Relaxed surfaces of Zn9Ni12CuSb2Rb (P4/nmm)

Miller indices refer to the conventional cell with roughly a = 3.9 Å, c = 45.7 Å. A slab's termination, or an adsorbate's site, needn't be the most stable one. Unless it was free, the lattice is the bulk crystal's, which may come from another functional.

A (001) slab (2 Cu, 24 Ni, 2 Rb, 4 Sb and 18 Zn atoms), relaxed in r2SCAN:
50
Lattice="3.8272 0 0 0 3.8272 0 0 0 59.5172" pbc="T T F"
Rb 2.87 2.87 8.036
Sb 0.957 0.957 10.34
Ni 2.87 0.957 11.956
Ni 0.957 2.87 11.956
Zn 2.87 2.87 13.535
Zn 0.957 0.957 13.58
Ni 2.87 0.957 15.131
Ni 0.957 2.87 15.131
Zn 0.957 0.957 16.736
Zn 2.87 2.87 16.692
Ni 2.87 0.957 18.325
Ni 0.957 2.87 18.325
Cu 0.957 0.957 20.067
Sb 2.87 2.87 20.074
Ni 2.87 0.957 21.819
Ni 0.957 2.87 21.819
Zn 0.957 0.957 23.406
Zn 2.87 2.87 23.453
Ni 2.87 0.957 25.007
Ni 0.957 2.87 25.007
Zn 0.957 0.957 26.594
Zn 2.87 2.87 26.596
Ni 2.87 0.957 28.177
Ni 0.957 2.87 28.177
Zn 0.957 0.957 29.758
Zn 2.87 2.87 29.759
Ni 2.87 0.957 31.34
Ni 0.957 2.87 31.34
Zn 0.957 0.957 32.921
Zn 2.87 2.87 32.924
Ni 2.87 0.957 34.51
Ni 0.957 2.87 34.51
Zn 0.957 0.957 36.064
Zn 2.87 2.87 36.111
Ni 2.87 0.957 37.699
Ni 0.957 2.87 37.699
Sb 0.957 0.957 39.443
Cu 2.87 2.87 39.45
Ni 2.87 0.957 41.192
Ni 0.957 2.87 41.192
Zn 0.957 0.957 42.825
Zn 2.87 2.87 42.782
Ni 2.87 0.957 44.386
Ni 0.957 2.87 44.386
Zn 2.87 2.87 45.937
Zn 0.957 0.957 45.982
Ni 2.87 0.957 47.561
Ni 0.957 2.87 47.561
Sb 2.87 2.87 49.177
Rb 0.957 0.957 51.482

A (117) slab (8 Cu, 96 Ni, 8 Rb, 16 Sb and 72 Zn atoms), relaxed in r2SCAN with the first 83 atoms held:
200
Lattice="5.4125 0 0 2.7062 50.2945 0 0 0 26.1478" pbc="T T F"
Ni 1.353 1.666 11.187
Ni 4.059 1.666 11.187
Cu 2.706 6.79 11.213
Sb 5.412 6.783 11.211
Ni 1.353 11.911 11.239
Ni 4.059 11.911 11.239
Sb 5.412 16.894 11.226
Sb 5.412 26.848 11.196
Ni 4.059 31.831 11.183
Ni 6.766 31.831 11.183
Cu 2.706 36.952 11.209
Sb 5.412 36.959 11.211
Ni 4.059 42.076 11.235
Ni 6.766 42.076 11.235
Zn 2.706 47.018 11.211
Zn 5.412 47.018 11.211
Rb 2.706 19.184 11.865
Ni 1.353 4.738 12.045
Ni 4.059 4.738 12.045
Ni 4.059 34.91 12.043
Ni 6.766 34.91 12.043
Zn 2.706 10 12.11
Zn 5.412 10.043 12.122
Ni 1.353 14.967 12.092
Ni 4.059 14.967 12.092
Zn 2.706 29.931 12.057
Zn 5.412 29.973 12.069
Zn 2.706 40.169 12.107
Zn 5.412 40.214 12.12
Ni 4.059 45.13 12.088
Ni 6.766 45.13 12.088
Zn 2.706 50.068 12.063
Zn 5.412 50.065 12.062
Zn 2.706 2.799 12.908
Zn 5.412 2.845 12.921
Ni 4.059 28.046 12.936
Ni 6.766 28.046 12.936
Zn 2.706 32.971 12.907
Zn 5.412 33.014 12.919
Ni 4.059 48.178 12.94
Ni 6.766 48.178 12.94
Ni 1.353 8.104 12.985
Ni 4.059 8.104 12.985
Zn 2.706 13.041 12.959
Zn 5.412 13.083 12.971
Ni 4.059 38.276 12.984
Ni 6.766 38.276 12.984
Zn 2.706 43.241 12.966
Zn 5.412 43.243 12.966
Rb 5.412 23.829 13.163
Ni 1.353 0.938 13.793
Ni 4.059 0.938 13.793
Sb 2.706 6.055 13.817
Cu 5.412 6.061 13.819
Ni 1.353 11.183 13.845
Ni 4.059 11.183 13.845
Sb 2.706 16.166 13.832
Sb 2.706 26.12 13.803
Ni 4.059 31.103 13.79
Ni 6.766 31.103 13.79
Sb 2.706 36.231 13.817
Cu 5.412 36.224 13.815
Ni 4.059 41.348 13.842
Ni 6.766 41.348 13.842
Zn 2.706 46.29 13.817
Zn 5.412 46.29 13.817
Rb 5.412 18.456 14.472
Ni 4.059 34.182 14.65
Ni 6.766 34.182 14.65
Ni 1.353 4.01 14.651
Ni 4.059 4.01 14.651
Zn 2.706 9.314 14.728
Zn 5.412 9.272 14.716
Ni 1.353 14.239 14.699
Ni 4.059 14.239 14.699
Zn 2.706 29.245 14.676
Zn 5.412 29.202 14.664
Zn 5.412 39.441 14.714
Zn 2.706 39.486 14.727
Ni 4.059 44.402 14.695
Ni 6.766 44.402 14.695
Zn 2.706 49.337 14.669
Zn 5.412 49.339 14.669
Rb 5.413 30.093 6.325
Rb 5.412 16.304 6.592
Sb 2.706 14.418 7.668
Sb 2.706 28.348 8.208
Sb 2.706 7.5 8.424
Sb 2.706 37.662 8.401
Zn 2.706 47.722 8.646
Zn 5.412 47.721 8.649
Cu 5.412 7.611 8.665
Cu 5.412 37.764 8.651
Ni 1.375 2.31 8.833
Ni 4.038 2.31 8.833
Ni 1.306 12.627 8.781
Ni 4.106 12.627 8.781
Ni 4.109 32.566 8.787
Ni 6.716 32.566 8.787
Ni 4.088 42.698 8.889
Ni 6.736 42.698 8.889
Zn 2.706 30.717 9.328
Zn 2.706 0.381 9.366
Zn 5.412 0.399 9.371
Zn 5.412 10.624 9.428
Zn 2.706 10.727 9.433
Zn 5.412 40.729 9.432
Zn 2.706 40.81 9.445
Ni 1.359 5.572 9.504
Ni 4.054 5.572 9.504
Zn 5.412 30.618 9.503
Ni 4.052 35.737 9.496
Ni 6.773 35.737 9.496
Ni 4.058 45.907 9.524
Ni 6.767 45.907 9.524
Ni 1.417 15.583 9.591
Ni 3.995 15.583 9.591
Rb 2.706 25.195 9.699
Zn 5.412 3.634 10.249
Zn 2.706 3.68 10.28
Zn 2.706 33.839 10.269
Zn 5.412 33.82 10.286
Zn 2.706 44.041 10.316
Zn 5.412 44.053 10.335
Ni 4.058 48.888 10.328
Ni 6.767 48.888 10.328
Ni 1.398 8.815 10.376
Ni 4.015 8.815 10.376
Zn 5.412 13.798 10.368
Ni 4.021 28.743 10.35
Ni 6.804 28.743 10.35
Ni 4.01 38.942 10.381
Ni 6.815 38.942 10.381
Zn 2.706 13.759 10.459
Zn 2.706 2.098 15.45
Zn 2.706 32.272 15.445
Zn 5.412 32.259 15.442
Zn 5.412 2.068 15.46
Zn 2.706 12.343 15.505
Zn 5.412 12.293 15.483
Ni 4.041 27.349 15.54
Ni 6.784 27.349 15.54
Zn 2.706 42.517 15.522
Zn 5.413 42.529 15.523
Ni 1.348 7.362 15.58
Ni 4.065 7.362 15.58
Ni 4.062 37.523 15.574
Ni 6.762 37.523 15.574
Ni 4.06 47.463 15.58
Ni 6.765 47.463 15.58
Ni 1.356 0.219 16.389
Ni 4.057 0.219 16.389
Ni 1.338 10.466 16.436
Ni 4.074 10.466 16.436
Sb 5.414 25.365 16.444
Ni 4.077 30.416 16.382
Ni 6.748 30.416 16.382
Ni 4.079 40.668 16.437
Ni 6.746 40.668 16.437
Zn 2.706 45.489 16.448
Cu 2.706 5.167 16.502
Cu 2.706 35.334 16.501
Zn 5.412 45.482 16.454
Sb 5.412 5.165 16.627
Sb 5.412 15.372 16.577
Sb 5.413 35.349 16.644
Ni 1.393 3.149 17.169
Ni 4.019 3.149 17.169
Ni 1.33 13.346 17.193
Ni 4.083 13.346 17.193
Ni 4.029 33.322 17.159
Ni 6.796 33.322 17.159
Ni 4.049 43.617 17.23
Ni 6.776 43.617 17.23
Zn 2.706 8.712 17.405
Zn 5.412 28.623 17.408
Zn 2.706 28.71 17.401
Zn 2.706 38.917 17.396
Zn 5.413 38.855 17.436
Zn 2.706 48.722 17.383
Zn 5.413 48.716 17.384
Zn 5.412 8.667 17.46
Rb 2.708 23.502 17.739
Ni 1.442 6.754 17.893
Ni 3.971 6.754 17.893
Ni 1.488 26.729 17.859
Ni 3.924 26.728 17.858
Ni 3.962 36.948 17.887
Ni 6.863 36.948 17.887
Ni 4.057 46.79 17.922
Ni 6.768 46.79 17.922
Zn 2.706 1.332 18.077
Zn 5.412 1.376 18.053
Zn 2.706 11.584 18.112
Zn 5.412 11.588 18.144
Zn 2.706 31.524 18.072
Zn 5.413 31.566 18.066
Zn 2.706 41.806 18.115
Zn 5.413 41.833 18.127
Rb 2.706 15.348 19.214
